Relaxed structures: Pnma Cs2S(100) on Fd-3m Si(100)

1 cell of Cs2S(100) on 4 of Si(100), with [010] along [001]; the film is strained by +4.3% and +1.4% in the plane and −3.3% along its normal. The learned potential PET-MAD placed the film on the substrate, for up to three pairs of terminations. DFT then relaxed up to 6 Å on each side of the interface, with the rest of the substrate held and the rest of the film rigid, and the same atoms of each slab alone.

The interface (20 Cs, 8 H, 10 S and 68 Si atoms), relaxed in r2SCAN+rVV10:
106
Lattice="3.8403 3.8403 0 -7.6806 7.6806 0 0 0 57.6" pbc="T T F"
H -1.918 5.5 6.743
H 1.923 5.5 6.743
H -5.758 9.34 6.743
H -1.918 9.34 6.743
H -1.926 3.691 7.893
H 1.915 3.691 7.893
H -5.766 7.531 7.893
H -1.926 7.531 7.893
Si -1.921 2.223 8.117
Si 1.92 2.223 8.117
Si -5.761 6.063 8.117
Si -1.921 6.063 8.117
Si -0.001 1.896 9.408
Si -3.842 5.736 9.408
Si -0.001 5.736 9.408
Si -3.842 9.576 9.408
Si 0 3.818 10.765
Si -3.84 7.658 10.765
Si 0 7.658 10.765
Si -3.84 11.498 10.765
Si -1.921 3.842 12.12
Si 1.92 3.842 12.12
Si -5.761 7.683 12.12
Si -1.921 7.683 12.12
Si -1.92 1.92 13.475
Si 1.92 1.92 13.475
Si -5.76 5.76 13.475
Si -1.92 5.76 13.475
Si 0 1.92 14.833
Si -3.84 5.76 14.833
Si 0 5.76 14.833
Si -3.84 9.601 14.833
Si 0 0 16.191
Si -3.84 3.84 16.191
Si 0 3.84 16.191
Si -3.84 7.681 16.191
Si -1.92 3.84 17.548
Si 1.92 3.84 17.548
Si -5.76 7.681 17.548
Si -1.92 7.681 17.548
Si -1.92 1.92 18.906
Si 1.92 1.92 18.906
Si -5.76 5.76 18.906
Si -1.92 5.76 18.906
Si 0 1.92 20.264
Si -3.84 5.76 20.264
Si 0 5.76 20.264
Si -3.84 9.601 20.264
Si 0 0 21.622
Si -3.84 3.84 21.622
Si 0 3.84 21.622
Si -3.84 7.681 21.622
Si -1.92 3.84 22.979
Si 1.92 3.84 22.979
Si -5.76 7.681 22.979
Si -1.92 7.681 22.979
Si -1.92 1.92 24.337
Si 1.92 1.92 24.337
Si -5.76 5.76 24.337
Si -1.92 5.76 24.337
Si -3.841 5.801 25.626
Si -0.007 1.887 25.654
Si 0.01 5.748 25.747
Si -3.845 9.611 25.76
Si -3.822 3.945 27.012
Si 0.012 0.061 27.114
Si 0.061 3.74 27.067
Si -3.871 7.618 27.072
Si -1.916 3.781 28.393
Si -1.925 7.851 28.376
Si 1.944 3.8 28.52
Si -5.766 7.653 28.506
Si -0.914 5.825 29.017
Si 1.3 5.756 29.721
Si -5.048 9.553 29.805
Si -2.575 9.619 29.836
Cs -3.36 6.491 31.427
S -5.702 9.389 31.878
Cs -0.706 3.893 32.163
Cs -2.75 10.111 33.382
S -0.422 7.515 33.461
Cs 1.632 5.453 34.819
Cs -2.926 6.215 35.296
Cs -5.891 9.218 36.037
S -0.703 3.994 36.849
S -2.621 9.756 37.012
Cs -0.208 7.338 37.714
Cs 2.884 4.238 38.792
Cs -4.038 7.327 39.16
Cs -0.949 4.219 40.242
S 1.467 1.804 40.941
S -0.454 7.56 41.109
Cs -2.868 9.98 41.809
Cs 1.721 5.404 42.889
Cs -2.877 6.155 43.257
Cs -5.968 9.26 44.336
S -0.703 3.994 45.037
S -2.621 9.756 45.201
Cs -0.214 7.343 45.811
Cs 2.946 4.187 47.067
Cs -4.001 7.308 47.516
Cs -1.072 4.354 48.426
S -0.431 7.545 49.191
S 1.439 1.84 49.463
Cs -2.63 9.767 50.44
Cs 1.947 5.176 50.821

The strained slab of Pnma Cs2S(100) alone (20 Cs and 10 S atoms), relaxed in r2SCAN+rVV10:
30
Lattice="3.8403 3.8403 0 -7.6806 7.6806 0 0 0 33.6" pbc="T T F"
Cs -3.828 7.106 7.072
Cs -0.748 4.041 7.475
S -0.501 7.628 8.356
S 1.482 1.789 8.616
Cs -3.011 10.125 9.398
Cs 1.738 5.399 10.326
Cs -2.833 6.12 10.784
Cs -5.983 9.271 11.989
S -0.717 4.006 12.618
S -2.636 9.768 12.781
Cs -0.222 7.35 13.483
Cs 2.869 4.25 14.562
Cs -4.052 7.338 14.929
Cs -0.963 4.231 16.011
S 1.453 1.815 16.71
S -0.469 7.572 16.878
Cs -2.882 9.991 17.578
Cs 1.707 5.416 18.658
Cs -2.891 6.167 19.026
Cs -5.982 9.272 20.105
S -0.717 4.006 20.806
S -2.636 9.768 20.97
Cs -0.229 7.355 21.58
Cs 2.932 4.199 22.836
Cs -4.016 7.32 23.285
Cs -1.086 4.366 24.195
S -0.446 7.557 24.96
S 1.425 1.852 25.232
Cs -2.644 9.779 26.209
Cs 1.933 5.188 26.59

The interface (20 Cs, 8 H, 10 S and 68 Si atoms), relaxed in r2SCAN+rVV10:
106
Lattice="3.8403 3.8403 0 -7.6806 7.6806 0 0 0 60.48" pbc="T T F"
H -1.918 5.5 7.315
H 1.923 5.5 7.315
H -5.758 9.34 7.315
H -1.918 9.34 7.315
H -1.926 3.691 8.464
H 1.915 3.691 8.464
H -5.766 7.531 8.464
H -1.926 7.531 8.464
Si -1.921 2.223 8.688
Si 1.92 2.223 8.688
Si -5.761 6.063 8.688
Si -1.921 6.063 8.688
Si -0.001 1.896 9.98
Si -3.842 5.736 9.98
Si -0.001 5.736 9.98
Si -3.842 9.576 9.98
Si 0 3.818 11.336
Si -3.84 7.658 11.336
Si 0 7.658 11.336
Si -3.84 11.498 11.336
Si -1.921 3.842 12.692
Si 1.92 3.842 12.692
Si -5.761 7.683 12.692
Si -1.921 7.683 12.692
Si -1.92 1.92 14.046
Si 1.92 1.92 14.046
Si -5.76 5.76 14.046
Si -1.92 5.76 14.046
Si 0 1.92 15.404
Si -3.84 5.76 15.404
Si 0 5.76 15.404
Si -3.84 9.601 15.404
Si 0 0 16.762
Si -3.84 3.84 16.762
Si 0 3.84 16.762
Si -3.84 7.681 16.762
Si -1.92 3.84 18.12
Si 1.92 3.84 18.12
Si -5.76 7.681 18.12
Si -1.92 7.681 18.12
Si -1.92 1.92 19.478
Si 1.92 1.92 19.478
Si -5.76 5.76 19.478
Si -1.92 5.76 19.478
Si 0 1.92 20.835
Si -3.84 5.76 20.835
Si 0 5.76 20.835
Si -3.84 9.601 20.835
Si 0 0 22.193
Si -3.84 3.84 22.193
Si 0 3.84 22.193
Si -3.84 7.681 22.193
Si -1.92 3.84 23.551
Si 1.92 3.84 23.551
Si -5.76 7.681 23.551
Si -1.92 7.681 23.551
Si -1.92 1.92 24.909
Si 1.92 1.92 24.909
Si -5.76 5.76 24.909
Si -1.92 5.76 24.909
Si 0.002 5.766 26.207
Si -3.837 9.598 26.213
Si -0.001 1.916 26.332
Si -3.841 5.766 26.334
Si -0.011 3.927 27.628
Si -0.013 7.6 27.636
Si -3.836 11.43 27.647
Si -3.842 7.77 27.655
Si -1.912 3.779 29.011
Si 1.922 3.912 29.008
Si -5.743 7.602 29.05
Si -1.9 7.769 29.042
Si 0.966 1.92 29.802
Si -2.842 5.771 29.811
Si -1.319 1.934 30.379
Si -5.092 5.756 30.442
Cs -4.003 10.813 32.562
Cs -0.447 3.785 33.558
S -5.689 8.749 34.612
S 0.527 6.654 35.132
Cs -1.89 8.992 35.134
Cs 2.672 4.466 36.475
Cs -2.016 5.33 37.015
Cs -5.086 8.374 37.916
S 0.187 3.107 38.668
S -1.731 8.868 38.831
Cs 0.682 6.45 39.534
Cs -3.907 11.031 40.612
Cs -3.148 6.439 40.98
Cs -0.059 3.331 42.062
S -5.323 8.596 42.761
S 0.435 6.672 42.929
Cs -1.978 9.092 43.629
Cs 2.611 4.516 44.709
Cs -1.987 5.267 45.077
Cs -5.078 8.372 46.155
S 0.187 3.107 46.857
S -1.731 8.868 47.02
Cs 0.668 6.465 47.794
Cs -3.928 11.059 48.652
Cs -3.089 6.393 49.106
Cs 0.092 3.204 50.395
S -5.208 8.495 50.649
S 0.29 6.817 51.215
Cs -2.306 9.437 51.93
Cs -1.989 5.265 53.042

The strained slab of Pnma Cs2S(100) alone (20 Cs and 10 S atoms), relaxed in r2SCAN+rVV10:
30
Lattice="3.8403 3.8403 0 -7.6806 7.6806 0 0 0 33.6" pbc="T T F"
Cs -3.976 11.063 6.672
Cs -0.421 3.714 7.728
S -5.558 8.807 8.429
S 0.494 6.644 8.933
Cs -1.896 9.023 9.305
Cs 2.606 4.548 10.546
Cs -2.028 5.33 10.976
Cs -5.126 8.43 11.872
S 0.152 3.155 12.636
S -1.767 8.917 12.799
Cs 0.647 6.499 13.501
Cs -3.943 11.08 14.579
Cs -3.184 6.487 14.947
Cs -0.094 3.38 16.029
S -5.359 8.645 16.728
S 0.4 6.721 16.896
Cs -2.014 9.14 17.596
Cs 2.575 4.565 18.676
Cs -2.022 5.315 19.044
Cs -5.113 8.421 20.122
S 0.152 3.155 20.824
S -1.767 8.917 20.987
Cs 0.632 6.513 21.761
Cs -3.963 11.108 22.619
Cs -3.124 6.442 23.073
Cs 0.056 3.252 24.363
S -5.244 8.543 24.616
S 0.254 6.866 25.182
Cs -2.341 9.485 25.897
Cs -2.025 5.313 27.009
